Relaxed crystal structures

SrMg2Te3 (Pnma), relaxed in r2SCAN+rVV10:
{"group": "Pnma", "cell": {"a": 11.297, "b": 4.389, "c": 14.694}, "sites": [["Sr", "4c", 0.7749, 0.25, 0.9892], ["Mg", "4c", 0.0194, 0.25, 0.7422], ["Mg", "4c", 0.2347, 0.25, 0.2284], ["Te", "4c", 0.038, 0.25, 0.1195], ["Te", "4c", 0.4211, 0.25, 0.1113], ["Te", "4c", 0.2696, 0.25, 0.8398]]}

Mg2CdTe3 (P42/mnm), relaxed in r2SCAN+rVV10:
{"group": "P4_2/mnm", "cell": {"a": 7.798, "c": 13.939}, "sites": [["Cd", "4f", 0.1731, 0.1731, 0], ["Mg", "8j", 0.1695, 0.1695, 0.3337], ["Te", "4g", 0.1934, 0.8066, 0], ["Te", "8j", 0.3103, 0.3103, 0.1692]]}

Mg2CdTe3 (Pnnm), relaxed in r2SCAN+rVV10:
{"group": "Pnnm", "cell": {"a": 7.39, "b": 7.951, "c": 13.84}, "sites": [["Cd", "4g", 0.1285, 0.2084, 0], ["Mg", "8h", 0.1332, 0.1997, 0.3339], ["Te", "4g", 0.2475, 0.8598, 0], ["Te", "8h", 0.2405, 0.8599, 0.3308]]}

Mg2CdTe3 (Pnnm), relaxed in r2SCAN+rVV10:
{"group": "Pnnm", "cell": {"a": 23.82, "b": 7.466, "c": 4.607}, "sites": [["Mg", "4g", 0.0608, 0.1532, 0], ["Mg", "4g", 0.2239, 0.1556, 0.5], ["Cd", "4g", 0.1109, 0.6551, 0.5], ["Te", "4g", 0.0548, 0.7776, 0], ["Te", "4g", 0.1132, 0.2763, 0.5], ["Te", "4g", 0.2231, 0.7815, 0.5]]}

Mg2ZnTe3 (C2/m), relaxed in r2SCAN+rVV10:
{"group": "C2/m", "cell": {"a": 7.837, "b": 13.568, "c": 7.088, "beta": 90.18}, "sites": [["Zn", "4i", 0.333, 0, 0.877], ["Mg", "8j", 0.3313, 0.3346, 0.8474], ["Te", "4i", 0.3522, 0, 0.2626], ["Te", "8j", 0.3264, 0.3414, 0.256]]}

Mg2ZnTe3 (Pnnm), relaxed in r2SCAN+rVV10:
{"group": "Pnnm", "cell": {"a": 23.37, "b": 7.34, "c": 4.471}, "sites": [["Mg", "4g", 0.0581, 0.172, 0], ["Mg", "4g", 0.2233, 0.1732, 0.5], ["Zn", "4g", 0.1112, 0.6719, 0.5], ["Te", "4g", 0.0611, 0.7879, 0], ["Te", "4g", 0.1122, 0.3115, 0.5], ["Te", "4g", 0.2177, 0.7943, 0.5]]}

Mg2HgTe3 (Pnnm), relaxed in r2SCAN+rVV10:
{"group": "Pnnm", "cell": {"a": 23.796, "b": 7.48, "c": 4.618}, "sites": [["Mg", "4g", 0.0603, 0.158, 0], ["Mg", "4g", 0.2237, 0.1589, 0.5], ["Hg", "4g", 0.1118, 0.6566, 0.5], ["Te", "4g", 0.056, 0.7828, 0], ["Te", "4g", 0.1127, 0.2781, 0.5], ["Te", "4g", 0.2241, 0.7859, 0.5]]}
